Relaxed structures: CoSc on amorphous Al2O3

The learned potential PET-MAD made the oxide and the electrode by melting and quenching. DFT then relaxed the atoms toward forces of 0.1 eV/Å.

A periodic stack of oxide and electrode (Al58Co34O87Sc33), relaxed in r2SCAN:
212
Lattice="10.5 0 0 0 10.5 0 0 0 26.4816" pbc="T T T"
O 8.77 2.487 0.089
Al 2.372 6.223 0.141
Al 2.983 9.262 0.055
Al 1.432 3.009 0.415
O 8.987 5.836 0.449
O 8.735 8.414 0.384
O 0.739 6.763 0.484
O 6.301 6.776 0.474
O 4.341 10.188 0.47
Al 8.458 10.258 0.543
O 3.216 2.512 0.625
Al 4.564 1.365 0.662
O 1.63 9.511 1.129
O 10.498 3.938 1.152
O 0.795 1.507 1.284
Al 5.037 5.793 1.252
Al 7.359 7.884 1.33
Al 10.403 5.643 1.744
O 3.403 6.238 1.654
O 7.03 9.573 1.654
O 8.969 0.756 1.942
Al 9.224 2.582 1.851
O 5.613 1.56 2.061
O 7.765 3.521 2.43
O 5.718 5.06 2.665
Al 0.118 0.762 2.825
Al 6.406 0.144 2.85
O 7.298 7.109 2.89
Al 1.662 9.282 2.892
Al 7.604 5.236 3.092
O 1.148 5.887 3.092
Al 6.325 2.775 3.199
O 9.307 5.634 3.169
Al 2.764 6.482 3.345
O 10.392 9.456 3.297
O 10.147 2.349 3.495
O 2.747 8.172 3.548
O 1.829 0.453 3.558
O 5.721 9.463 4.009
O 6.993 1.321 4.059
O 5.029 3.285 4.323
Al 6.732 7.974 4.292
Al 5.264 5.121 4.49
Al 10.483 5.929 4.472
O 7.102 4.75 4.729
O 3.448 5.487 4.664
O 5.55 6.881 4.972
Al 9.788 9.152 4.957
Al 10.269 2.826 5.182
Al 2.011 0.553 5.289
O 10.473 7.469 5.334
O 8.062 8.475 5.302
O 0.076 4.533 5.506
O 9.214 0.235 5.643
O 3.855 0.887 5.579
Al 5.057 10.044 5.562
Al 7.71 1.224 5.686
Al 4.671 2.508 5.845
O 8.65 2.745 5.891
O 1.05 9.668 5.926
O 1.104 1.898 6.007
Al 7.39 4.002 6.352
Al 2.729 5.205 6.398
O 4.24 8.839 6.483
O 6.565 10.421 6.457
O 6.318 2.415 6.565
Al 4.975 7.235 6.611
O 3.593 3.586 6.679
Al 0.896 8.043 6.873
O 6.011 5.055 7.025
Al 7.712 9.024 7.077
O 3.798 6.246 7.405
O 6.48 7.674 7.471
Sc 10.339 0.437 7.558
O 8.403 4.91 7.596
Sc 0.022 4.774 7.73
Sc 2.209 2.535 7.955
Al 7.048 6.061 8.161
Sc 3.406 9.646 8.249
Sc 6.446 1.15 8.467
Sc 4.67 4.495 8.612
Sc 2.222 6.675 8.908
Co 8.636 9.867 9.07
Co 1.085 9.007 9.194
Co 0.08 2.637 9.441
Sc 9.531 7.496 9.526
Sc 8.222 4.099 9.692
Co 8.603 1.51 9.825
Co 4.192 2.197 9.843
Co 2.314 4.41 9.766
Sc 6.33 8.373 9.77
Co 2.379 0.67 9.877
Co 4.904 0.052 10.096
Co 0.134 5.039 10.47
Co 4.415 6.455 10.536
Co 6.67 5.941 10.566
Co 6.336 2.603 10.82
Co 7.201 10.455 10.941
Sc 10.436 0.124 11.002
Sc 1.766 2.657 11.316
Co 0.732 7.937 11.331
Sc 3.18 8.914 11.296
Co 2.131 5.919 11.569
Co 8.774 5.983 11.57
Co 9.393 2.879 11.665
Sc 4.287 4.344 11.86
Sc 4.571 1.255 12.277
Co 5.815 9.605 12.503
Sc 8.351 8.402 12.564
Co 2.111 0.517 12.788
Sc 5.416 7.151 12.83
Sc 7.305 4.395 12.863
Sc 7.884 1.26 13.017
Sc 0.138 4.558 13.146
Co 0.225 7.041 13.384
Co 2.566 7.265 13.417
Co 0.189 1.783 13.565
Co 3.856 9.671 13.785
Co 2.513 2.474 13.892
Sc 0.72 9.413 13.874
Co 8.83 6.156 14.411
Sc 5.185 2.863 14.744
Co 8.973 3.203 14.651
Sc 2.632 4.994 14.697
Co 5.147 5.611 14.708
Sc 6.437 9.954 15.147
Co 6.83 7.137 15.201
Co 8.87 8.42 15.187
Co 0.807 2.949 15.505
Sc 3.996 7.87 15.544
Co 7.315 4.776 15.645
Sc 2.704 0.742 15.708
Co 7.299 1.994 15.689
Sc 9.35 0.657 15.874
Sc 0.628 7.192 15.908
Co 10.004 4.893 16.034
Co 3.197 3.097 16.378
Sc 4.983 4.877 17.042
Sc 8.428 6.657 17.428
Sc 5.467 1.901 17.667
Sc 8.228 3.564 17.672
Sc 1.276 4.415 17.736
O 1.904 6.244 18.811
O 4.847 5.581 18.906
O 6.353 3.47 18.979
O 9.64 7.51 19.115
Al 6.57 5.252 19.505
O 5.379 1.303 19.571
Al 3.422 6.041 19.722
O 6.891 7.05 19.672
Al 0.612 6.88 19.858
Al 9.374 4.217 20.24
Al 8.37 7.932 20.247
O 7.412 9.391 20.194
Al 6.474 0.294 20.46
Al 5.81 2.821 20.613
Al 5.749 8.153 20.639
O 4.08 7.419 20.679
O 0.126 5.405 20.786
O 2.774 5.32 21.243
O 1.304 7.813 21.214
O 5.164 9.783 21.168
O 7.144 1.687 21.324
O 6.049 4.683 21.271
O 9.108 3.606 21.852
O 9.042 7.613 21.869
O 4.625 2.399 21.98
Al 1.239 4.974 22.09
Al 2.856 7.053 22.051
O 6.447 7.545 22.142
Al 5.824 5.929 22.54
Al 4.205 10.298 22.46
O 2.679 0.745 22.63
Al 8.218 2.352 22.555
Al 2.967 2.535 22.661
O 1.384 3.307 22.708
Al 0.117 7.633 22.745
O 3.263 8.798 23.128
O 1.396 6.402 23.177
O 4.227 6.385 23.247
Al 7.888 7.622 23.299
O 0.304 9.41 23.255
O 9.532 1.451 23.44
Al 1.908 9.951 23.563
O 5.233 0.411 23.748
O 7.896 9.448 23.725
Al 5.294 2.197 23.804
O 7.025 2.511 23.869
Al 0.165 2.801 24.014
O 6.944 6.091 23.97
O 3.76 3.094 24.133
Al 9.437 10.272 24.063
O 9.488 7.366 24.313
Al 4.201 7.734 24.357
O 9.946 4.209 24.64
Al 6.437 9.949 24.661
O 5.65 8.449 24.843
O 2.125 10.155 25.254
O 1.072 2.069 25.352
Al 6.475 5.626 25.576
Al 7.206 2.372 25.712
O 7.246 0.482 25.844
O 5.367 2.308 25.811
Al 3.808 3.626 25.812
O 3.147 7.614 25.786
O 9.855 10.364 25.777
O 7.298 4.183 25.887
Al 9.729 7.199 26.045
Al 9.085 4.218 26.121
O 4.82 5.061 26.106
O 2.251 4.541 26.153
Al 0.91 0.465 26.336

A periodic stack of oxide and electrode (Al58Co34O87Sc33), relaxed in r2SCAN:
212
Lattice="10.5 0 0 0 10.5 0 0 0 25.6634" pbc="T T T"
O 4.835 1.027 0.033
O 9.945 0.905 0.197
O 7.248 2.639 0.364
O 6.847 7.729 0.443
O 2.236 9.918 0.536
O 2.442 1.872 0.826
Al 2.21 7.915 0.897
Al 8.308 1.313 0.962
Al 0.408 10.001 1.026
Al 6.863 4.427 1.139
O 4.08 8.015 1.059
O 5.135 3.684 1.19
O 0.183 3.263 1.38
Al 1.398 4.773 1.437
O 2.292 6.372 1.793
O 0.71 8.414 1.858
O 10.356 5.556 2.075
Al 2.545 0.693 2.182
O 6.404 5.86 2.234
Al 7.142 7.446 2.185
O 7.879 4.028 2.537
Al 9.61 4.014 2.488
O 0.816 0.495 2.632
O 8.577 0.927 2.619
Al 4.061 3.38 2.574
O 2.549 4.204 2.672
Al 0.001 7.134 2.835
Al 4.354 8.318 2.777
O 8.711 7.575 3.026
O 6.104 8.653 3.056
O 3.615 1.788 3.243
O 3.549 9.848 3.172
Al 2.633 5.791 3.546
Al 9.976 1.23 3.611
Al 6.742 4.847 3.79
O 9.945 3.004 3.896
O 5.029 4.16 3.906
O 4.025 6.935 3.893
O 1.237 6.729 4.097
Al 4.091 0.564 4.417
Al 6.42 9.45 4.63
O 5.905 0.638 4.657
O 6.773 6.459 4.74
O 9.185 5.557 4.761
Al 8.469 7.163 4.829
O 7.338 3.576 5.049
O 2.579 4.64 5.146
Al 9.097 3.912 5.174
Al 5.139 6.887 5.308
O 9.864 0.67 5.361
O 10.026 7.998 5.368
Al 4.221 4.14 5.536
O 7.836 8.961 5.519
Al 6.52 2.097 5.621
O 5.211 8.625 5.709
Al 1.019 7.156 5.774
O 3.343 0.302 5.984
Al 9.506 9.553 5.986
O 4.855 2.587 6.113
O 10.224 3.404 6.42
Al 1.391 4.174 6.437
O 4.84 5.543 6.394
O 2.219 8.116 6.604
O 7.732 1.635 6.795
O 0.971 5.82 6.956
Al 9.6 1.781 7.057
Al 3.475 9.253 7.125
Al 3.686 1.638 7.246
O 2.444 3.015 7.265
O 10.109 9.456 7.605
Sc 6.277 8.845 7.689
Sc 5.302 5.593 8.471
Sc 1.984 6.87 8.504
Sc 7.239 1.707 8.85
Sc 9.15 8.387 9.024
Sc 0.815 10.477 9.023
Co 4.536 8.068 9.221
Sc 9.274 4.975 9.327
Co 9.753 2.033 9.422
Sc 2.267 3.039 9.415
Sc 4.37 0.173 9.695
Co 6.866 7.103 9.782
Co 6.818 9.594 9.94
Co 3.386 5.472 10.12
Co 8.769 0.148 10.451
Co 0.141 7.145 10.64
Co 7.082 4.991 10.75
Co 0.148 3.477 10.94
Co 8.222 2.983 10.979
Co 1.348 5.324 10.965
Co 2.243 0.718 11.169
Co 5.049 6.606 11.197
Sc 2.671 8.4 11.154
Sc 5.031 3.611 11.291
Co 0.084 9.304 11.293
Co 0.075 1.245 11.484
Co 5.48 8.766 11.702
Sc 8.181 8.057 11.871
Sc 6.876 0.862 12.049
Sc 9.222 5.049 12.4
Co 3.191 5.73 12.455
Sc 2.036 3.097 12.619
Co 9.007 10.381 12.931
Sc 4.044 0.466 12.985
Co 7.095 3.366 13.01
Sc 6.382 5.85 13.361
Sc 0.977 6.779 13.403
Sc 1.125 10.347 13.628
Sc 9.531 2.248 13.819
Sc 3.99 7.741 13.919
Co 5.372 2.345 14.052
Co 9.707 8.582 14.217
Co 8.604 6.701 14.533
Sc 6.894 8.982 14.535
Co 7.302 1.199 14.558
Sc 3.961 4.388 14.573
Co 2.6 1.724 14.823
Co 9.259 4.632 15.241
Co 5.32 0.345 15.414
Co 9.216 10.434 15.381
Co 1.16 8.436 15.502
Co 2.313 6.059 15.596
Sc 6.885 3.784 15.741
Al 3.124 9.966 15.71
Sc 1.155 3.739 15.791
Co 5.313 6.373 15.763
Co 0.093 6.426 16.025
Co 7.398 6.387 16.445
Co 9.082 2.665 16.467
Co 3.384 7.761 16.483
Sc 4.097 1.981 16.736
Sc 0.645 0.688 16.751
Sc 7.417 0.736 16.955
Sc 8.929 8.31 17.018
Sc 5.527 8.604 17.45
Sc 3.962 5.436 17.555
Sc 9.115 4.932 17.895
Sc 1.768 8.184 18.244
O 1.252 10.085 18.363
O 7.773 8.825 18.708
O 4.248 1.853 18.785
O 7.15 0.908 19.059
Al 8.461 2.389 19.179
O 4.922 9.64 19.203
O 4.354 4.439 19.37
Al 5.408 0.779 19.509
O 9.625 1.083 19.546
O 1.616 2.02 19.522
Al 7.531 7.102 19.485
O 9.568 3.906 19.735
O 5.545 7.075 19.688
Al 8.492 10.137 19.696
Al 0.735 0.356 19.839
Al 3.228 2.931 19.752
Al 0.635 3.29 20.241
O 7.247 5.258 20.202
Al 4.416 8.353 20.247
O 1.993 4.418 20.323
Al 5.502 5.38 20.274
O 2.635 8.141 20.293
O 10.05 9.318 20.334
O 7.885 2.574 21.012
O 5.491 1.237 21.204
O 7.974 7.648 21.202
Al 8.258 4.303 21.328
O 7.8 10.14 21.371
O 1.496 0.037 21.471
O 3.581 2.89 21.578
Al 3.107 4.593 21.688
Al 1.632 8.728 21.694
Al 7.158 1.197 21.84
O 5.197 8.772 21.824
O 0.546 2.649 21.925
O 4.717 5.364 21.9
Al 9.228 8.991 21.919
O 9.621 4.89 22.32
Al 6.792 8.175 22.386
O 0.178 8.081 22.547
Al 4.684 1.971 22.65
Al 0.734 1.064 22.71
O 7.284 4.448 22.904
O 9.738 0.176 23.029
Al 0.485 4.052 22.984
O 2.035 4.995 23.029
O 2.7 8.536 23.031
Al 4.124 9.406 23.085
O 3.777 0.608 23.43
O 6.439 1.147 23.466
Al 5.68 5.119 23.474
O 6.404 6.874 23.586
O 8.091 8.73 23.613
O 4.997 3.353 23.919
Al 8.717 4.724 24.027
O 1.52 1.548 24.215
Al 0.208 7.612 24.252
O 10.085 3.556 24.429
O 9.392 6.437 24.466
O 5.198 9.082 24.463
Al 2.646 5.596 24.62
Al 9.069 10.136 24.567
O 4.384 5.997 24.697
Al 7.782 7.092 24.734
Al 6.071 0.075 24.829
O 1.707 7.073 25.027
Al 2.974 0.842 25.116
O 7.437 5.215 25.319
O 10.208 8.986 25.265
Al 5.16 7.517 25.356
Al 5.524 2.637 25.477
O 1.923 4.286 25.501
Al 0.823 2.592 25.563
O 7.627 10.482 25.615

A periodic stack of oxide and electrode (Al58Co34O87Sc33), relaxed in r2SCAN:
212
Lattice="10.5 0 0 0 10.5 0 0 0 26.6447" pbc="T T T"
O 8.525 8.681 0.096
O 6.256 0.273 0.299
O 0.79 0.967 0.289
O 8.4 1.999 0.441
O 5.915 7.654 0.445
Al 6.664 6.114 0.735
Al 6.833 9.111 0.704
Al 9.636 7.49 0.833
Al 9.953 1.674 1.198
Al 2.258 1.672 1.28
Al 3.629 6.303 1.319
O 5.148 5.252 1.367
Al 2.166 9.04 1.465
Al 7.263 1.117 1.743
O 8.188 6.669 1.66
O 0.665 8.004 1.724
O 6.144 2.44 2.015
O 3.233 3.013 1.969
O 2.438 0.131 2.249
Al 4.931 3.615 2.242
O 3.427 7.938 2.215
O 7.112 9.803 2.34
O 0.716 2.348 2.391
O 2.364 5.516 2.358
O 8.973 1.154 2.622
Al 1.254 6.763 2.963
Al 8.455 6.353 3.33
Al 2.555 3.859 3.41
O 10.211 6.054 3.364
Al 10.19 1.667 3.766
O 4.328 4.281 3.801
Al 2.369 0.532 3.98
O 8.166 4.721 3.955
Al 7.082 9.27 4.021
Al 3.761 8.142 4.072
O 1.876 7.737 4.289
O 8.105 7.752 4.322
O 5.566 8.433 4.416
O 0.657 0.381 4.532
O 2.796 2.166 4.465
Al 10.061 4.679 4.506
O 1.399 4.557 4.647
O 3.426 9.856 4.723
O 9.962 2.926 4.948
O 7.513 0.125 5.01
Al 4.566 5.076 5.327
O 4.04 6.745 5.252
O 5.54 2.293 5.74
Al 7.647 4.625 5.669
Al 3.849 2.34 5.916
O 6.157 5.473 5.88
Al 1.264 7.785 5.944
O 10.09 8.497 5.918
Al 6.973 1.385 6.045
O 9.194 5.646 5.972
Al 5.53 7.567 6.041
Al 8.644 7.491 6.066
Al 0.217 10.165 6.125
O 7.938 3.024 6.433
O 3.479 4.07 6.368
Al 1.81 4.644 6.396
Al 3.396 9.916 6.525
O 1.73 9.352 6.667
Al 9.731 2.706 6.769
O 1.375 6.291 6.785
O 7.1 7.739 6.857
O 9.925 0.95 6.983
O 3.378 1.083 7.064
O 4.47 8.657 7.065
O 0.585 3.756 7.345
O 7.085 0.93 7.749
Sc 10.244 5.872 8.119
Sc 6.784 3.109 8.494
Sc 9.044 0.504 8.889
Sc 7.335 7.1 8.891
Sc 4.046 8.178 9.061
Al 6.251 0.267 9.202
Sc 3.32 1.271 9.237
Sc 0.558 3.335 9.689
Co 8.573 4.672 9.694
Sc 4.178 5.037 10.08
Co 2.031 6.797 10.224
Co 7.953 2.348 10.384
Co 10.45 5.861 10.519
Co 7.716 9.157 10.522
Co 5.38 2.262 10.59
Sc 10.4 8.484 10.609
Co 2.446 9.646 10.577
Co 1.063 0.916 10.661
Co 4.671 9.944 10.756
Co 6.66 4.544 11.002
Co 2.937 2.923 11.171
Co 8.313 6.515 11.231
Co 6.631 0.44 11.535
Sc 5.802 7.586 11.68
Sc 9.321 0.651 11.915
Sc 9.208 3.786 12.167
Sc 1.893 5.096 12.152
Co 4.849 3.786 12.327
Co 1.022 2.526 12.352
Sc 2.774 8.114 12.516
Sc 3.641 0.99 12.648
Co 6.799 2.439 12.642
Co 8.171 8.551 12.711
Co 1.189 10.244 12.74
Co 4.369 5.924 13.129
Sc 9.947 6.67 13.293
Sc 6.943 5.196 13.66
Sc 6.438 10.105 14.012
Co 8.55 1.99 14.078
Co 0.282 4.185 14.144
Co 9.161 10.261 14.247
Co 6.453 7.487 14.282
Sc 3.187 3.923 14.534
Co 1.858 6.215 14.556
Sc 0.807 1.55 14.722
Co 3.076 10.226 14.823
Sc 0.78 8.851 14.968
Co 8.555 8.229 15.094
Sc 5.936 2.513 15.209
Sc 4.075 7.597 15.238
Co 5.4 5.386 15.833
Co 10.082 6.129 15.782
Sc 8.87 3.795 15.912
Co 4.991 0.01 16.056
Co 7.743 6.271 16.137
Co 1.365 4.343 16.247
Co 3.277 1.632 16.261
Sc 8.521 0.605 16.566
Co 1.577 7.111 16.597
Co 4.241 3.626 16.813
Sc 6.563 8.53 16.863
Sc 2.739 9.596 17.372
Sc 9.709 8.098 17.526
Sc 3.186 5.667 17.734
Sc 1.182 2.205 17.838
Sc 6.48 4.778 18.013
Sc 10.418 5.221 18.034
Sc 5.595 1.423 18.055
O 8.968 1.143 18.697
Al 8.421 2.835 18.796
Al 8.268 10 19.191
O 2.397 9.086 19.402
O 6.66 3.071 19.479
O 10.08 9.309 19.499
O 6.714 0.204 19.613
O 9.659 6.553 19.576
O 1.372 2.945 19.812
O 3.201 6.198 19.834
O 6.809 5.941 19.902
Al 1.126 10.244 19.884
O 4.549 1.27 20.041
O 5.069 8.474 20.087
Al 2.858 1.987 20.237
Al 8.451 5.385 20.232
Al 3.347 7.902 20.181
O 9.219 3.757 20.295
Al 5.351 10.219 20.52
O 3.807 3.586 20.59
Al 6.491 7.527 20.592
Al 9.623 8.013 20.602
O 7.938 8.537 20.631
Al 5.405 2.815 20.662
Al 0.288 3.45 21.044
Al 2.969 5.039 21.168
O 1.112 4.998 21.501
O 0.903 10.167 21.688
O 3.042 8.061 21.928
O 2.874 1.508 22.037
O 8.701 5.893 21.962
O 0.174 7.706 22.009
O 5.149 10.243 22.247
O 6.057 7.252 22.328
O 5.719 2.467 22.36
Al 10.473 6.023 22.419
O 0.279 2.574 22.568
O 3.787 5.498 22.629
Al 1.386 0.975 22.829
Al 4.283 7.111 22.848
Al 1.522 8.694 22.77
Al 4.397 1.315 22.973
Al 7.358 6.304 23.141
O 6.62 4.893 23.732
Al 5.625 3.525 23.825
Al 5.576 9.521 23.84
O 2.036 10.025 23.875
O 0.043 5.297 23.997
O 3.98 2.889 24.056
Al 0.28 3.366 24.236
O 1.76 7.367 24.227
O 4.449 8.153 24.301
O 7.184 9.362 24.315
O 8.42 6.952 24.434
O 4.805 0.457 24.528
O 1.3 1.754 24.568
O 10.151 9.612 24.828
Al 8.652 8.765 24.929
O 9.216 3.599 25.061
Al 2.715 2.721 25.199
O 1.671 4.128 25.331
Al 9.082 5.469 25.276
Al 1.369 5.941 25.331
Al 2.984 8.084 25.305
O 6.221 2.693 25.375
Al 1.085 10.433 25.398
Al 5.199 1.312 26
Al 7.77 3.233 26.022
O 10.321 6.286 26.336
O 7.64 4.997 26.388
O 2.856 6.593 26.368
O 2.294 9.32 26.379
O 3.453 1.737 26.482

A periodic stack of oxide and electrode (Al58Co34O87Sc33), relaxed in r2SCAN:
212
Lattice="10.5 0 0 0 10.5 0 0 0 26.8045" pbc="T T T"
O 8.215 0.216 0.325
O 8.106 2.838 0.357
Al 4.934 4.989 0.374
Al 7.644 6.875 0.382
O 5.385 3.231 0.577
O 5.908 6.389 0.584
O 3.209 5.151 0.831
O 4.569 0.581 0.957
O 3.761 8.351 1.02
Al 2.127 7.394 1.088
O 0.639 6.161 1.173
Al 2.925 9.994 1.204
Al 0.789 1.91 1.321
O 7.03 8.455 1.348
Al 6.92 3.08 1.575
O 1.607 3.323 1.812
Al 5.34 7.896 1.774
O 1.435 8.944 1.809
Al 8.508 0.631 1.968
O 2.154 0.927 1.972
O 8.463 6.627 2.045
O 6.955 1.427 2.421
O 9.882 1.694 2.401
Al 2.136 4.928 2.377
Al 5.367 0.655 2.544
O 6.751 4.395 2.636
Al 10.069 6.138 2.602
O 9.234 9.659 2.59
O 2.562 6.66 2.715
Al 8.204 8.261 2.751
O 5.331 9.46 2.973
Al 2.733 2.339 3.057
O 5.202 6.844 3.286
Al 0.456 9.061 3.336
O 3.313 4.021 3.433
O 4.33 1.587 3.622
O 0.559 5.042 3.556
O 9.931 7.562 3.724
Al 6.423 5.59 3.828
Al 10.365 1.437 4.071
Al 3.388 7.132 4.198
O 1.464 2.117 4.309
O 7.468 8.279 4.409
Al 5.86 9.05 4.626
O 0.334 10.318 4.572
O 1.871 8.347 4.653
O 7.82 5.754 5.048
O 8.931 1.326 5.085
Al 3.843 4.378 5.082
O 5.486 4.903 5.186
Al 1.012 5.124 5.263
O 2.742 5.769 5.295
Al 8.852 7.244 5.294
O 4.335 8.351 5.258
O 6.046 0.16 5.377
Al 4.722 1.562 5.443
Al 2.966 9.342 5.803
O 3.249 0.535 5.934
Al 7.415 1.218 6.028
Al 1.947 2.014 6.037
O 6.234 2.534 5.978
O 3.531 2.916 5.965
O 0.023 6.364 6.046
Al 0.782 7.95 6.143
Al 9.797 0.028 6.217
O 0.839 3.659 6.222
O 9.67 8.692 6.184
Al 6.882 4.359 6.256
O 0.654 1.073 6.971
O 8.356 3.587 6.976
O 2.045 8.644 7.13
O 8.308 0.309 7.282
Al 10.064 3.507 7.48
Sc 7.655 3.733 9.042
Sc 0.857 1.287 9.135
Sc 2.267 8.726 9.171
Sc 0.471 5.899 9.293
Sc 8.289 10.227 9.322
Sc 4.995 6.331 9.399
Co 10.399 3.493 9.747
Co 3.024 4.487 9.888
Sc 8.091 7.001 10.081
Sc 4.798 0.513 10.253
Co 5.18 3.734 10.344
Co 0 8.638 10.366
Co 8.792 1.89 10.636
Co 6.299 8.739 10.645
Co 2.466 6.59 10.77
Co 2.187 0.034 10.918
Co 4.008 8.4 10.933
Co 6.559 5.261 11.266
Co 10.294 0.16 11.377
Co 1.291 4.528 11.412
Co 6.813 2.612 11.473
Co 10.38 6.771 11.646
Co 6.976 0.23 11.688
Co 0.478 2.315 11.669
Sc 3.092 2.605 11.82
Sc 9.073 4.482 11.755
Sc 4.213 5.593 12.364
Sc 8.725 8.811 12.486
Co 3.883 10.495 12.536
Sc 1.799 8.391 12.58
Co 7.481 6.598 12.835
Co 1.633 0.825 13.051
Sc 5.41 8.493 13.12
Co 1.606 5.789 13.237
Sc 8.687 1.715 13.284
Sc 5.533 1.547 13.639
Sc 6.928 4.282 13.99
Sc 0.729 3.165 14.258
Co 3.03 4.417 14.341
Sc 9.715 6.121 14.265
Co 3.142 2.04 14.436
Co 3.186 6.932 14.625
Sc 0.098 10.31 14.648
Sc 3.351 9.941 14.951
Co 9.053 8.241 15.204
Sc 7.452 10.084 15.259
Co 4.881 3.671 15.478
Sc 6.664 6.906 15.564
Co 9.018 3.859 15.683
Co 1.3 5.212 15.846
Co 7.101 1.988 15.939
Co 9.323 1.624 16.085
Sc 1.328 7.706 16.142
Co 4.36 8.005 16.236
Co 1.779 1.163 16.265
Co 2.712 3.329 16.435
Sc 4.671 1.654 16.95
Sc 3.863 5.635 16.892
Co 5.663 9.642 17.022
Sc 6.861 4.035 17.161
Sc 9.269 6.098 17.297
Sc 0.398 3.175 17.448
Co 8.469 8.618 17.377
Sc 10.383 10.289 17.651
Sc 7.45 0.585 18.221
Sc 3.432 9.794 18.168
Sc 6.392 7.802 18.626
O 9.395 5.963 19.34
Al 9.708 7.792 19.519
O 0.052 0.369 19.694
O 7.871 1.437 20.128
O 2.893 10.337 20.138
O 1.015 7.986 20.183
Al 3.814 1.541 20.263
Al 1.219 9.735 20.335
Al 9.546 1.43 20.632
O 5.187 2.833 20.555
O 10.309 3.083 20.576
Al 9.401 4.729 20.577
O 6.073 7.67 20.719
O 2.789 2.973 20.932
O 7.712 4.089 20.936
O 8.955 8.495 20.923
Al 6.847 2.582 20.98
O 0.901 5.439 21.077
O 3.467 5.707 21.231
Al 2.047 6.9 21.265
Al 1.317 3.741 21.356
Al 4.245 4.095 21.445
O 3.458 8.11 21.537
Al 7.473 8.239 21.679
Al 4.796 6.891 21.791
O 5.676 5.225 22.033
O 4.126 0.781 22.112
Al 3.2 9.761 22.106
O 1.391 10.056 22.067
O 9.209 5.366 22.203
O 9.362 0.79 22.349
Al 7.451 5.298 22.414
O 6.656 1.823 22.643
Al 0.248 5.702 22.948
O 7.471 7.02 22.936
O 6.959 9.431 22.917
O 1.377 7.098 23.039
Al 7.729 0.498 23.124
O 1.015 4.014 23.083
Al 0.296 0.203 23.213
O 4.401 3.517 23.197
Al 4.941 1.846 23.261
O 5.05 6.917 23.719
Al 5.227 5.043 23.933
O 3.164 9.239 23.911
O 1.046 1.541 24.143
O 7.049 4.724 24.174
Al 6.52 7.938 24.183
Al 1.697 8.202 24.418
Al 0.529 3.212 24.54
O 9.979 5.763 24.538
O 0.542 9.617 24.612
O 8.085 0.488 24.828
O 4.784 1.175 24.928
O 9.303 3.063 24.877
Al 8.576 4.705 25.086
Al 4.17 9.966 25.157
O 5.738 9.243 25.359
O 4.339 4.802 25.479
Al 1.281 0.499 25.568
O 7.746 7.934 25.632
O 1.101 4.371 25.807
O 1.545 7.296 25.982
Al 7.403 9.656 26.012
Al 8.789 1.68 26.061
Al 2.768 4.185 26.198
Al 0.194 5.953 26.19
O 2.699 10.214 26.226
O 2.85 2.461 26.251
O 0.121 1.339 26.599
Al 4.453 1.912 26.573
O 8.797 5.612 26.587
